Relaxed surfaces of Zr5C4Hg4 (P-3m1)

Miller indices refer to the conventional cell with roughly a = 3.4 Å, c = 23.3 Å. A slab's termination, or an adsorbate's site, needn't be the most stable one. Unless it was free, the lattice is the bulk crystal's, which may come from another functional.

A (0001) slab (4 C, 4 Hg and 5 Zr atoms), relaxed in r2SCAN:
13
Lattice="3.3548 0 0 -1.6774 2.9053 0 0 0 35.3695" pbc="T T F"
Hg 1.663 2.892 7.113
Hg 1.663 2.892 10.011
Zr 1.663 0.956 12.424
C 1.663 2.892 13.561
Zr -0.015 1.924 15.054
C 1.663 0.956 16.331
Zr 1.663 2.892 17.698
C -0.015 1.924 19.064
Zr 1.663 0.956 20.342
C 1.663 2.892 21.834
Zr -0.015 1.924 22.971
Hg 1.663 2.892 25.385
Hg 1.663 2.892 28.283
